Relaxed structures: P4/mmm FePt(101) on P42/mnm RuO2(101)

2 cells of FePt(101) on 1 of RuO2(101), with [10-1] along [010]; the film is strained by −0.2% and −2.9% in the plane and +1.7% along its normal. The learned potential PET-MAD placed the film on the substrate, for up to three pairs of terminations. DFT then relaxed up to 6 Å on each side of the interface, with the rest of the substrate held and the rest of the film rigid, and the same atoms of each slab alone.

The interface (12 Fe, 20 O, 12 Pt and 10 Ru atoms), relaxed in r2SCAN+rVV10:
54
Lattice="4.4686 0 0 0 5.4444 0 0 0 38.4" pbc="T T F"
O 1.295 0.45 7.037
O 0.941 3.17 7.041
Ru 0.115 1.675 7.774
Ru 2.123 4.398 7.774
O 3.568 0.045 8.521
O 3.136 2.767 8.524
O 0.865 1.488 9.532
O 1.372 4.212 9.53
Ru 2.254 2.61 10.288
Ru 4.449 5.331 10.287
O 3.095 1.01 11.08
O 3.608 3.731 11.079
O 1.365 2.433 12.064
O 0.869 5.155 12.064
Ru 2.234 0.831 12.844
Ru 0 3.554 12.844
O 3.595 1.947 13.628
O 3.111 4.674 13.633
O 1.359 0.663 14.622
O 0.869 3.386 14.623
Ru 4.463 1.775 15.41
Ru 2.229 4.497 15.409
O 3.614 0.174 16.195
O 3.095 2.906 16.2
O 0.855 1.601 17.174
O 1.373 4.336 17.18
Ru 0.071 0.006 17.968
Ru 2.151 2.717 17.962
O 3.116 1.123 18.723
O 3.557 3.871 18.751
Fe 3.351 2.409 20.215
Fe 3.213 5.141 20.22
Pt 1.024 0.955 20.695
Pt 1.099 3.681 20.711
Pt 3.314 1.032 22.541
Pt 3.337 3.754 22.539
Fe 1.067 2.375 22.895
Fe 1.068 5.1 22.896
Fe 4.081 2.382 24.88
Fe 4.081 5.105 24.877
Pt 1.877 1.02 24.959
Pt 1.879 3.742 24.959
Pt 0.298 1.017 27.162
Fe 2.532 2.378 27.162
Pt 0.298 3.739 27.162
Fe 2.532 5.1 27.162
Pt 3.199 1.017 29.396
Fe 0.964 2.378 29.396
Pt 3.199 3.739 29.396
Fe 0.964 5.1 29.396
Pt 1.63 1.017 31.631
Fe 3.865 2.378 31.631
Pt 1.63 3.739 31.631
Fe 3.865 5.1 31.631

The strained slab of P4/mmm FePt(101) alone (12 Fe and 12 Pt atoms), relaxed in r2SCAN+rVV10:
24
Lattice="4.4686 0 0 0 5.4444 0 0 0 25.6" pbc="T T F"
Fe 3.871 2.67 7.102
Fe 3.871 5.393 7.102
Pt 1.648 1.31 7.412
Pt 1.648 4.032 7.412
Pt 3.931 1.31 9.348
Pt 3.931 4.032 9.348
Fe 1.678 2.671 9.621
Fe 1.678 5.393 9.621
Fe 0.227 2.671 11.642
Fe 0.227 5.393 11.642
Pt 2.479 1.31 11.726
Pt 2.479 4.032 11.726
Pt 0.868 1.31 13.918
Fe 3.102 2.671 13.918
Pt 0.868 4.032 13.918
Fe 3.102 5.393 13.918
Pt 3.769 1.31 16.152
Fe 1.534 2.671 16.152
Pt 3.769 4.032 16.152
Fe 1.534 5.393 16.152
Pt 2.2 1.31 18.387
Fe 4.435 2.671 18.387
Pt 2.2 4.032 18.387
Fe 4.435 5.393 18.387
